Relaxed structures: amorphous SiO2/HfO2 with an oxide layer of 50% W and 50% Yb

Each slab has the added oxide between SiO2 below and HfO2 above. Learned potentials melted, quenched and relaxed it. DFT then relaxed only its middle, for up to 12 steps.

A slab (Hf24O114Si24W4Yb4), relaxed in r2SCAN:
170
Lattice="10.5 0 0 0 10.5 0 0 0 30" pbc="T T F"
O 3.506 0.895 5.264
O 6.03 0.002 5.391
O 0.724 1.404 5.414
O 8.492 1.073 5.492
O 3.828 8.836 5.703
Si 4.524 10.298 5.927
Si 2.151 1.126 6.147
Si 7.138 0.727 6.337
Si 9.848 1.529 6.271
O 7.426 4.479 6.32
O 1.508 7.546 6.264
O 4.62 3.964 6.376
O 1.972 4.996 6.473
O 9.909 5.659 6.554
O 9.697 3.078 6.678
Si 2.565 8.672 6.747
O 6.497 2.115 6.907
Si 0.924 6.165 6.938
O 1.912 10.171 6.869
O 2.488 2.455 7.043
Si 6.124 3.7 6.979
Si 3.104 3.962 7.043
Si 8.919 4.444 7.026
O 7.571 10.186 7.52
O 4.598 0.019 7.565
O 9.974 0.565 7.584
O 3.237 8.404 8.222
Si 8.942 10.105 8.402
O 6.092 4.233 8.522
O 3.309 4.565 8.508
O 0.801 6.593 8.507
O 8.658 4.427 8.645
O 9.435 8.549 8.637
Si 4.135 9.627 8.85
Si 0.091 7.704 9.485
Si 7.339 4.223 9.556
O 5.235 8.734 9.636
O 3.164 10.455 9.829
O 8.686 0.199 9.894
O 0.987 8.932 10.027
Si 3.486 4.875 10.109
O 7.8 2.839 10.317
O 4.464 6.191 10.487
O 2.013 5.234 10.645
O 10.226 6.685 10.72
O 3.978 3.46 10.828
O 7.044 5.184 10.823
O 10.221 3.971 10.902
Si 4.633 7.795 10.868
Si 2.216 9.571 10.872
Si 0.536 5.363 11.266
O 3.147 8.28 11.275
Si 8.966 3.13 11.42
Si 8.677 0.2 11.495
O 4.779 0.91 12.035
O 9.307 1.655 12.046
O 5.594 8.505 12.041
Si 4.525 2.611 12.122
O 9.504 9.504 12.135
O 1.892 10.465 12.131
O 7.201 0.173 12.168
Si 6.829 4.715 12.412
O 5.873 3.385 12.526
Si 5.745 10.101 12.559
O 8.291 3.909 12.712
O 0.687 5.412 12.848
O 6.413 5.927 13.305
O 3.499 2.595 13.377
Si 9.602 9.178 13.748
Yb 3.078 0.423 13.768
O 0.576 8.508 13.897
O 5.323 9.868 14.102
O 3.098 7.126 14.191
O 8.297 8.397 14.229
Yb 8.959 2.302 14.398
Si 0.866 4.904 14.377
O 9.631 0.178 14.49
O 10.392 3.672 14.641
Yb 6.448 7.609 14.648
O 2.424 4.46 14.668
O 1.484 1.241 15.093
W 1.826 7.756 15.174
O 7.23 3.035 15.346
O 0.629 6.25 15.255
W 3.609 3.205 15.422
O 2.799 9.503 15.366
O 4.257 1.458 15.499
O 7.29 5.954 15.863
O 5.003 4.155 15.975
W 0.329 0.442 16.2
O 0.272 9.188 16.329
O 9.349 1.553 16.533
W 7.224 4.352 16.581
Yb 4.438 9.948 16.596
O 5.757 8.263 16.678
O 2.595 2.978 16.863
O 2.37 7.401 16.869
O 8.826 4.022 17.316
O 0.841 0.939 17.972
O 6.48 4.12 18.281
O 4.219 1.046 18.39
Hf 9.444 2.328 18.534
O 3.94 8.99 18.502
O 0.441 6.338 18.632
O 7.616 6.496 18.569
O 7.49 1.541 18.655
O 0.633 3.442 18.685
O 4.132 6.485 18.661
Hf 5.854 7.647 18.712
O 7.688 9.033 18.662
O 0.551 8.788 18.777
Hf 2.388 2.424 18.872
O 4.033 3.571 18.874
Hf 2.271 7.489 18.875
Hf 5.683 2.324 19.089
Hf 9.318 7.575 19.074
O 9.514 0.853 19.962
Hf 0.508 4.935 20.086
Hf 7.502 5.069 20.107
Hf 0.648 10.159 20.146
Hf 4.072 10.183 20.108
Hf 7.626 10.363 20.086
O 2.308 0.85 20.168
Hf 4.098 5.104 20.151
O 9.101 3.593 20.25
O 2.272 6.045 20.316
O 5.785 0.845 20.448
O 5.856 6.167 20.374
O 5.756 8.845 20.44
O 9.259 6.143 20.492
O 2.229 3.558 20.602
O 5.898 3.599 20.642
O 2.382 8.818 20.579
O 9.303 8.902 20.636
O 0.557 4.735 22.214
O 4.042 4.736 22.214
O 7.547 4.735 22.21
O 0.555 9.986 22.218
O 4.051 9.984 22.222
O 7.554 9.985 22.224
O 0.556 2.209 22.416
O 4.054 2.208 22.415
O 7.558 2.21 22.412
O 0.55 7.46 22.409
O 4.049 7.459 22.415
O 7.551 7.459 22.406
Hf 2.304 3.326 22.702
Hf 5.804 3.325 22.696
Hf 9.307 3.324 22.699
Hf 2.3 8.577 22.703
Hf 5.801 8.576 22.706
Hf 9.302 8.577 22.702
Hf 0.556 0.737 23.806
Hf 4.055 0.739 23.805
Hf 7.556 0.742 23.805
Hf 0.55 5.99 23.799
Hf 4.047 5.987 23.799
Hf 7.549 5.989 23.795
O 2.307 1.888 24.233
O 5.808 1.889 24.225
O 9.305 1.889 24.232
O 2.301 4.697 24.176
O 5.797 4.696 24.165
O 9.3 4.698 24.166
O 2.296 7.139 24.229
O 5.802 7.136 24.227
O 9.297 7.138 24.226
O 2.303 9.945 24.177
O 5.804 9.946 24.179
O 9.309 9.946 24.175

A slab (Hf24O114Si24W4Yb4), relaxed in r2SCAN:
170
Lattice="10.5 0 0 0 10.5 0 0 0 30" pbc="T T F"
O 4.682 3.587 5.291
O 3.889 1.062 5.375
O 7.399 4.626 5.403
O 5.248 6.187 5.369
O 4.439 8.883 5.465
O 2.062 2.992 5.728
O 0.279 1.008 5.808
Si 5.783 4.693 5.786
Si 3.622 2.554 6.014
O 9.86 3.636 5.979
O 9.553 6.292 6.137
O 8.658 9.953 6.064
Si 5.192 7.603 6.163
Si 4.602 10.347 6.172
O 6.201 0.14 6.34
Si 0.587 2.57 6.3
Si 8.778 4.847 6.303
O 6.732 8.081 6.44
O 0.325 8.695 6.575
Si 10.162 10.208 6.605
Si 7.301 9.563 6.843
Si 10.303 7.266 7.229
O 5.727 4.439 7.379
O 4.367 7.405 7.534
O 3.867 2.398 7.634
O 4.069 10.345 7.718
O 1.017 6.368 7.845
O 0.714 2.523 7.915
O 8.222 4.952 7.85
O 10.142 0.188 8.159
O 7.586 9.566 8.445
Si 6.739 4.906 8.536
O 9.318 7.638 8.473
Si 4.22 1.172 8.66
Si 10.347 1.604 8.926
Si 4.479 6.776 9.007
O 8.902 2.318 9.124
O 3.224 5.74 9.196
O 5.947 6.151 9.183
Si 1.637 6.044 9.285
O 5.697 1.226 9.381
Si 8.497 8.656 9.477
O 6.863 3.878 9.761
O 3.201 0.982 9.9
O 0.918 4.705 9.908
O 4.2 7.951 10.064
Si 8.11 3.048 10.319
O 1.236 7.236 10.324
O 0.52 1.603 10.394
O 7.485 7.764 10.425
O 9.351 9.525 10.514
Si 6.196 0.982 10.931
O 9.095 4.096 11.111
O 7.472 1.924 11.293
Si 0.129 4.543 11.28
O 6.554 9.975 11.323
Si 3.493 0.711 11.485
Si 3.996 8.123 11.659
Si 6.863 8.416 11.793
O 4.92 1.384 11.866
O 3.5 9.646 11.862
Si 0.808 1.766 11.982
Si 1.273 7.241 11.961
O 2.346 1.46 12.297
O 0.742 3.414 12.313
O 0.458 5.787 12.316
O 2.874 7.121 12.293
O 5.436 7.793 12.3
Yb 9.477 9.672 12.583
O 0.577 8.376 12.78
O 10.274 1.097 12.94
O 7.88 8.387 13.002
O 8.046 0.358 14.257
Yb 0.387 4.402 14.283
O 8.858 5.428 14.259
O 2.467 0.289 14.767
O 1.95 5.668 14.931
O 1.412 2.798 15.173
O 6.169 4.86 15.218
O 5.868 1.918 15.393
W 6.875 0.449 15.532
O 3.529 7.861 15.639
W 7.848 5.147 15.694
O 5.974 9.371 15.764
W 2.149 1.388 16.039
O 9.709 4.106 16.232
W 2.574 6.518 16.369
Yb 5.269 3.511 16.824
O 3.548 2.373 16.866
O 7.777 6.436 16.929
O 7.508 3.667 17.044
O 7.722 0.701 17.098
O 0.753 0.822 17.098
O 3.807 5.35 17.054
Hf 4.589 8.854 17.136
O 3.577 10.409 17.116
O 0.925 6.602 17.23
Si 9.041 3.57 17.596
O 3.111 7.646 18.119
O 9.271 2.318 18.574
O 5.759 2.251 18.702
O 5.691 7.478 18.689
O 9.22 4.762 18.76
O 5.699 10.069 18.804
Yb 3.816 1.104 18.931
O 5.699 4.896 18.86
O 1.966 2.335 18.959
Hf 7.341 0.878 19.123
Hf 0.349 6.202 19.133
O 9.139 7.332 19.051
O 2.065 10.229 19.127
O 9.155 10.285 19.107
Hf 0.473 0.932 19.163
O 2.174 5.199 19.206
Hf 4.035 6.145 19.202
Hf 7.372 6.358 19.161
O 0.686 7.722 20.342
Hf 5.687 3.547 20.427
O 7.486 2.418 20.542
Hf 2.15 3.59 20.466
Hf 2.288 8.945 20.538
Hf 5.636 8.877 20.471
Hf 9.215 8.851 20.458
O 3.937 2.577 20.584
Hf 9.188 3.545 20.568
O 3.922 7.682 20.583
O 7.339 7.733 20.639
O 0.297 2.405 20.73
O 7.469 5.021 20.815
O 0.26 4.998 20.885
O 4.06 5.025 20.929
O 3.995 10.227 20.925
O 7.327 10.238 20.884
O 0.385 10.171 20.974
O 2.164 3.845 22.571
O 5.662 3.845 22.571
O 9.158 3.847 22.574
O 2.173 9.095 22.567
O 5.674 9.095 22.572
O 9.169 9.097 22.568
O 2.166 1.125 22.761
O 5.667 1.123 22.768
O 9.166 1.127 22.765
O 2.167 6.374 22.765
O 5.669 6.374 22.767
O 9.168 6.375 22.766
Hf 0.416 0.012 23.047
Hf 3.916 0.011 23.051
Hf 7.417 0.01 23.054
Hf 0.416 5.261 23.054
Hf 3.917 5.261 23.052
Hf 7.416 5.26 23.055
Hf 2.163 2.596 24.154
Hf 5.663 2.598 24.157
Hf 9.163 2.597 24.158
Hf 2.17 7.848 24.153
Hf 5.671 7.848 24.158
Hf 9.17 7.848 24.155
O 0.409 3.892 24.528
O 3.912 3.895 24.529
O 7.407 3.892 24.532
O 0.419 9.144 24.52
O 3.921 9.146 24.529
O 7.422 9.144 24.53
O 0.416 1.449 24.578
O 7.415 1.45 24.582
O 3.911 1.453 24.577
O 0.42 6.702 24.581
O 3.919 6.704 24.577
O 7.421 6.7 24.582

A slab (Hf24O114Si24W4Yb4), relaxed in r2SCAN:
170
Lattice="10.5 0 0 0 10.5 0 0 0 30" pbc="T T F"
O 6.337 0.711 5.324
O 6.951 3.549 5.255
O 4.456 2.57 5.625
O 8.089 6.135 5.58
O 9.718 8.455 5.637
Si 6.037 2.273 5.766
O 7.079 8.586 5.807
O 1.895 8.942 5.789
O 0.237 0.528 5.932
Si 7.242 4.876 6.227
Si 8.378 7.651 6.172
Si 0.393 9.435 6.231
Si 6.135 9.835 6.246
O 2.039 2.406 6.262
O 3.613 6.975 6.316
O 4.548 9.423 6.296
O 5.799 5.492 6.621
Si 3.227 8.515 6.644
Si 0.662 1.818 6.838
O 9.952 2.892 6.753
Si 3.451 2.865 6.881
O 3.433 4.455 7.163
Si 4.321 5.8 7.187
O 6.229 2.314 7.364
O 8.01 4.345 7.572
O 6.647 10.227 7.743
O 8.595 7.397 7.76
O 0.296 9.447 7.844
Si 8.977 3.139 8.035
O 2.76 8.645 8.218
O 3.767 2.085 8.298
Si 6.831 1.205 8.364
O 0.946 1.65 8.448
O 8.358 1.677 8.466
O 4.397 6.359 8.683
Si 1.286 8.733 8.905
O 0.512 7.299 9.082
Si 9.347 7.335 9.186
O 9.856 3.427 9.392
O 5.857 1.175 9.662
Si 4.379 1.824 9.77
Si 0.695 2.592 9.754
O 8.971 5.989 10.008
O 8.854 8.598 10.074
O 1.782 3.707 10.159
Si 4.467 6.459 10.28
O 1.458 9.519 10.301
O 3.326 0.887 10.539
O 4.589 3.178 10.656
O 7.302 3.307 10.727
O 5.743 5.531 10.697
O 4.741 7.959 10.796
O 3.137 5.834 10.933
O 0.741 1.483 11.018
Si 1.946 0.314 11.107
Si 5.884 4.005 11.121
Si 1.948 4.834 11.356
O 0.615 5.724 11.518
Si 9.517 5.882 11.548
Si 8.569 8.676 11.701
O 6.974 8.868 11.941
Si 5.459 8.39 12.221
Si 7.884 3.405 12.286
O 8.934 4.609 12.338
O 9.037 7.22 12.297
O 9.434 9.827 12.342
O 2.084 0.049 12.712
O 2.203 4.073 12.742
O 6.316 3.981 12.762
O 4.617 9.68 12.802
O 8.429 2.132 12.992
Yb 10.148 1.017 13.182
O 5.389 7.109 13.18
Si 3.402 10.228 13.717
Yb 5.622 5.478 14.364
O 2.834 6.197 14.416
O 3.719 1.08 14.538
O 0.794 2.477 14.462
Hf 1.961 4.242 14.689
O 2.946 8.995 14.696
O 7.716 5.81 14.818
O 4.038 3.82 14.949
O 0.139 5.018 15.057
O 10.251 0.342 15.207
O 10.187 7.536 15.25
W 3.307 7.412 15.705
O 6.129 2.174 15.777
W 9.24 6.017 15.76
O 4.989 6.901 15.938
W 4.438 2.233 16.022
W 0.578 1.719 16.231
O 1.995 3.003 16.546
Yb 10.218 9.101 16.655
O 2.303 6.309 16.842
O 1.329 0.273 17.136
O 4.028 0.757 17.142
O 8.946 4.821 17.104
O 8.759 7.325 17.223
O 9.797 2.326 17.256
O 3.158 8.541 17.29
O 8.583 10.107 17.284
O 4.355 3.346 17.535
Hf 2.928 10.302 18.467
O 0.935 8.608 18.585
Yb 8.166 3.675 18.699
O 6.609 5.308 18.721
Hf 2.865 3.698 18.832
O 1.352 5.131 18.801
Hf 2.384 7.045 18.775
O 6.49 8.797 18.796
O 7.076 1.728 18.919
Hf 7.732 7.047 18.894
O 2.105 1.804 19.043
Hf 7.952 10.355 19.01
O 3.783 5.667 19.379
O 3.524 8.473 19.728
O 4.434 0.312 19.8
O 8.975 5.755 19.778
O 9.73 0.343 19.902
O 8.801 8.502 19.882
O 9.778 3.253 19.998
O 4.344 3.313 20.188
Hf 5.471 5.128 20.326
Hf 0.591 1.768 20.374
Hf 5.684 1.813 20.363
Hf 0.192 5.083 20.392
Hf 0.155 8.941 20.381
Hf 5.326 8.941 20.383
O 1.202 7.034 20.717
O 6.326 7.032 20.771
O 1.625 3.564 20.904
O 6.796 3.573 20.858
O 1.538 10.431 20.868
O 6.712 10.492 20.908
O 0.286 1.773 22.489
O 5.535 1.774 22.496
O 0.286 5.274 22.491
O 5.536 5.273 22.497
O 0.287 8.773 22.492
O 5.537 8.773 22.496
O 2.814 1.768 22.692
O 8.062 1.769 22.692
O 2.814 5.269 22.69
O 8.062 5.269 22.691
O 2.815 8.769 22.688
O 8.064 8.768 22.692
Hf 1.702 0.018 22.975
Hf 6.951 0.017 22.981
Hf 1.701 3.518 22.974
Hf 6.95 3.519 22.98
Hf 1.701 7.018 22.974
Hf 6.95 7.019 22.98
Hf 4.287 1.767 24.081
Hf 9.539 1.768 24.075
Hf 4.286 5.268 24.08
Hf 9.538 5.268 24.076
Hf 4.286 8.767 24.079
Hf 9.539 8.767 24.078
O 0.333 0.022 24.448
O 0.333 3.52 24.447
O 0.334 7.021 24.449
O 3.142 0.018 24.503
O 5.582 0.02 24.453
O 8.394 0.018 24.504
O 3.141 3.519 24.502
O 5.582 3.52 24.454
O 8.393 3.519 24.502
O 3.141 7.018 24.502
O 5.582 7.021 24.454
O 8.393 7.018 24.505

A slab (Hf24O114Si24W4Yb4), relaxed in r2SCAN:
170
Lattice="10.5 0 0 0 10.5 0 0 0 30" pbc="T T F"
O 7.549 8.555 5.245
O 9.002 6.321 5.426
O 10.416 8.448 5.381
O 5.518 10.246 5.589
O 6.22 2.295 5.776
Si 8.935 7.883 5.786
O 3.552 1.296 5.886
O 8.865 1.651 5.969
O 2.024 6.709 6.038
O 2.268 9.375 5.998
O 0.997 1.225 6.114
O 8.237 4.099 6.236
O 0.493 4.634 6.184
Si 5.123 1.172 6.266
Si 1.264 8.144 6.285
Si 6.49 9.203 6.323
Si 2.34 0.419 6.52
Si 7.66 2.62 6.488
Si 9.44 5.14 6.454
Si 10.136 1.412 6.939
Si 1.809 5.321 6.905
O 3.163 4.462 7.207
O 5.609 8.139 7.179
O 8.773 8.165 7.394
O 7.305 10.165 7.372
O 9.89 0.076 7.818
O 0.75 8.021 7.834
O 5.156 1.197 7.904
O 9.471 5.821 7.932
O 10.246 2.674 7.968
O 2.434 0.303 8.13
O 7.465 2.416 8.092
Si 8.641 9.618 8.096
O 1.423 5.681 8.458
O 5.323 3.706 8.604
Si 4.047 4.688 8.599
O 4.529 6.225 8.61
Si 0.167 6.698 8.63
Si 5.025 7.752 8.655
Si 6.013 2.256 8.801
O 3.753 8.69 9.071
Si 2.912 10.019 9.469
Si 10.344 2.858 9.572
O 6.248 7.83 9.703
O 8.344 9.494 9.669
O 3.336 4.28 9.999
O 10.217 7.159 10.081
O 1.357 2.575 10.176
O 9.965 4.334 10.166
O 6.077 1.765 10.325
O 9.257 1.888 10.286
O 1.562 9.725 10.311
O 3.906 0.366 10.446
Si 7.235 8.742 10.592
Si 2.37 3.545 11.048
Si 5.322 0.597 11.17
O 6.277 9.817 11.319
Si 9.663 7.361 11.594
O 8.118 7.857 11.607
Si 10.353 4.548 11.755
O 1.469 4.66 11.812
Si 1.002 9.841 11.828
Si 9.381 1.729 11.902
O 10.379 0.5 12.051
O 3.144 2.732 12.22
O 0.164 8.456 12.241
O 9.703 5.907 12.319
O 9.897 3.171 12.506
O 7.911 1.509 12.581
O 5.125 1.138 12.71
O 2.095 9.94 12.96
Si 3.949 2.089 13.47
W 6.817 2.134 13.987
O 5.141 3.132 14.074
Yb 0.989 9.125 14.598
O 3.269 1.478 14.75
O 7.818 3.396 14.694
O 10.19 0.422 14.824
O 9.698 8.024 14.848
O 2.12 7.399 15.032
O 6.757 0.857 15.118
O 4.611 6.351 15.578
O 7.103 7.821 15.72
W 3.337 7.333 16.325
W 8.704 7.77 16.327
O 3.985 9.062 16.261
Yb 4.632 4.34 16.549
W 10.133 0.669 16.582
O 9.296 6.027 16.622
Yb 3.674 0.62 16.711
Yb 8.498 4.109 16.704
O 1.179 9.683 16.708
O 8.864 1.927 16.801
O 6.574 5.098 16.838
O 1.075 1.834 16.862
O 5.144 2.271 17.044
O 9.058 9.55 16.965
O 2.632 5.64 17.062
O 2.732 7.811 18.238
O 7.867 7.552 18.371
O 5.027 0.143 18.534
O 10.299 3.987 18.457
O 2.471 0.511 18.577
O 7.584 3.742 18.62
O 4.984 4.261 18.639
Hf 1.251 5.561 18.645
O 0.171 7.409 18.585
O 5.305 7.415 18.593
O 7.487 0.409 18.675
O 10.383 0.456 18.691
Hf 6.327 2.06 18.745
O 2.344 3.786 18.661
Hf 6.484 5.707 18.798
Hf 1.262 9.199 18.781
Hf 1.235 2.175 18.961
Hf 6.515 9.136 18.963
Hf 9.044 3.885 20.117
O 2.674 5.802 20.089
Hf 9.23 7.404 20.058
Hf 3.882 7.461 20.068
Hf 3.797 0.394 20.152
Hf 8.957 0.429 20.159
Hf 3.735 3.976 20.155
O 8.002 5.707 20.168
O 2.686 9.159 20.32
O 2.698 2.138 20.448
O 7.944 2.147 20.402
O 5.204 2.164 20.411
O 7.956 9.102 20.371
O 0.011 5.648 20.51
O 10.488 9.16 20.503
O 10.462 2.243 20.552
O 5.218 5.738 20.593
O 5.259 9.15 20.577
O 4.092 0.433 22.209
O 9.342 0.432 22.2
O 4.087 3.936 22.211
O 9.339 3.94 22.201
O 4.088 7.433 22.21
O 9.339 7.432 22.2
O 1.369 0.429 22.399
O 6.616 0.431 22.401
O 1.366 3.928 22.402
O 6.613 3.932 22.405
O 1.367 7.428 22.404
O 6.615 7.431 22.406
Hf 0.257 2.177 22.684
Hf 5.504 2.18 22.694
Hf 0.253 5.678 22.687
Hf 5.501 5.682 22.696
Hf 0.256 9.177 22.685
Hf 5.504 9.181 22.694
Hf 2.839 0.427 23.792
Hf 8.093 0.43 23.786
Hf 2.837 3.927 23.795
Hf 8.091 3.931 23.788
Hf 2.838 7.427 23.795
Hf 8.092 7.429 23.789
O 1.692 2.176 24.216
O 4.134 2.181 24.166
O 6.947 2.18 24.215
O 9.386 2.183 24.154
O 1.691 5.676 24.217
O 4.132 5.682 24.169
O 6.944 5.681 24.219
O 9.385 5.683 24.162
O 1.692 9.179 24.216
O 4.134 9.18 24.165
O 6.946 9.182 24.217
O 9.386 9.18 24.157

A slab (Hf24O114Si24W4Yb4), relaxed in r2SCAN:
170
Lattice="10.5 0 0 0 10.5 0 0 0 30" pbc="T T F"
O 5.884 4.93 5.277
O 6.747 2.186 5.363
O 7.482 9.965 5.429
O 4.007 6.961 5.561
O 6.456 7.503 5.575
O 4.28 2.982 5.726
O 2.395 1.121 5.845
O 2.08 8.963 5.769
Si 5.82 3.424 5.933
O 1.711 3.65 5.929
O 1.597 6.34 5.899
Si 5.43 6.338 6.005
Si 7.099 0.85 6.23
Si 7.484 8.54 6.241
O 9.919 5.189 6.348
Si 2.645 7.499 6.251
O 8.898 7.745 6.288
Si 2.865 2.581 6.366
Si 1.023 4.974 6.54
Si 1.762 10.338 6.6
O 0.201 0.15 6.929
O 5.765 0.5 7.129
O 8.332 1.097 7.249
Si 9.241 6.435 7.178
O 6.34 3.605 7.474
O 5.428 6.012 7.62
O 7.07 8.876 7.789
O 7.943 5.783 7.869
O 2.886 7.628 7.856
O 3.097 2.569 7.965
O 2.472 10.2 8.044
Si 9.657 0.679 8.06
O 1.308 4.886 8.142
Si 6.574 5.019 8.256
O 10.321 6.966 8.299
Si 6.027 9.979 8.38
Si 3.154 8.936 8.777
O 10.076 2.051 8.854
O 4.735 9.194 8.908
O 9.525 9.977 9.127
Si 0.472 5.764 9.201
Si 3.121 3.074 9.478
O 6.59 0.157 9.761
O 10.094 4.538 9.797
O 6.277 4.721 9.811
O 3.234 4.655 9.862
Si 0.119 2.969 10.047
O 4.544 2.529 10.069
O 1.716 2.618 10.101
O 2.693 8.899 10.328
O 1.348 6.378 10.427
Si 5.762 3.436 10.68
Si 9.655 9.747 10.741
O 7.061 2.485 10.806
Si 7.178 0.896 11.076
Si 2.514 5.416 11.099
O 9.341 8.252 11.214
O 0.642 10.191 11.245
O 8.632 0.335 11.403
O 10.129 2.788 11.562
Si 1.945 9.327 11.712
O 3.73 6.14 11.868
O 5.214 3.909 12.146
O 1.715 4.461 12.116
O 6.455 0.779 12.591
Yb 10.287 7.092 12.609
O 1.571 8.038 12.569
Si 0.259 3.823 12.672
O 2.8 10.315 12.731
Si 4.742 5.304 12.825
O 9.858 5.115 12.939
O 5.954 6.177 13.304
O 0.599 2.895 13.909
O 4.453 1.219 14.235
O 3.816 5.071 14.22
Si 3.371 10.466 14.224
W 6.325 1.494 14.313
O 7.308 2.986 14.281
O 10.019 7.676 14.736
O 4.082 9.114 14.806
Yb 5.283 7.257 14.914
O 7.307 8.115 14.908
O 7.117 0.295 15.339
O 2.509 0.479 15.555
O 1.147 5.242 15.709
Yb 0.505 2.687 15.846
W 8.653 7.438 15.82
W 2.871 5.135 15.888
O 10.256 0.473 16.021
O 5.642 2.496 16.01
O 2.747 3.234 16.011
O 8.318 5.713 15.99
O 3.437 6.943 16.079
Hf 7.083 3.984 16.238
O 5.628 5.436 16.353
O 9.071 3.222 16.56
O 1.508 8.714 16.721
Hf 3.911 1.756 16.866
O 5.55 8.144 16.963
Hf 3.568 8.995 16.955
O 4.968 0.064 17.133
Hf 6.793 9.819 17.304
W 0.882 10.345 17.263
O 8.555 8.398 17.422
O 3.202 5.132 17.751
O 2.619 0.216 18.002
O 0.566 1.752 18.065
Hf 4.953 6.404 18.071
O 7.779 0.982 18.191
O 7.062 3.645 18.157
Hf 9.073 2.612 18.471
O 3.884 2.667 18.516
O 3.506 7.845 18.612
O 6.836 6.489 18.716
O 0.195 9.71 18.827
O 1.016 4.223 19.063
O 6.697 9.395 19.192
Hf 2.985 4.069 19.581
O 8.993 4.195 19.647
O 4.872 5.034 19.701
O 10.101 6.952 19.662
Hf 8.162 7.693 19.698
Yb 1.63 7.907 19.833
Hf 6.826 4.471 20.023
O 9.57 1.352 20.095
Hf 7.627 0.582 20.177
Hf 1.058 0.882 20.177
Hf 0.06 5.119 20.446
O 7.233 2.533 20.633
O 2.223 2.461 20.676
O 2.103 5.91 20.65
O 2.069 9.731 20.71
O 7.83 6.066 20.828
O 8.41 9.387 20.82
O 0.985 0.795 22.336
O 6.236 0.792 22.338
O 0.981 4.282 22.346
O 6.232 4.282 22.34
O 0.983 7.781 22.336
O 6.234 7.783 22.334
O 3.51 0.785 22.527
O 8.76 0.789 22.534
O 3.506 4.281 22.54
O 8.757 4.286 22.543
O 3.506 7.779 22.524
O 8.757 7.787 22.531
Hf 2.39 2.533 22.826
Hf 7.641 2.536 22.828
Hf 2.389 6.03 22.825
Hf 7.642 6.035 22.823
Hf 2.394 9.533 22.813
Hf 7.644 9.537 22.821
Hf 4.976 0.782 23.918
Hf 10.229 0.786 23.921
Hf 4.977 4.28 23.923
Hf 10.225 4.285 23.929
Hf 4.974 7.78 23.913
Hf 10.226 7.785 23.918
O 1.018 2.532 24.3
O 6.266 2.534 24.297
O 1.016 6.037 24.297
O 3.827 6.035 24.349
O 6.265 6.034 24.29
O 1.017 9.537 24.28
O 3.827 9.53 24.338
O 6.265 9.533 24.285
O 9.078 9.536 24.349
O 3.826 2.528 24.352
O 9.078 2.535 24.357
O 9.076 6.04 24.351
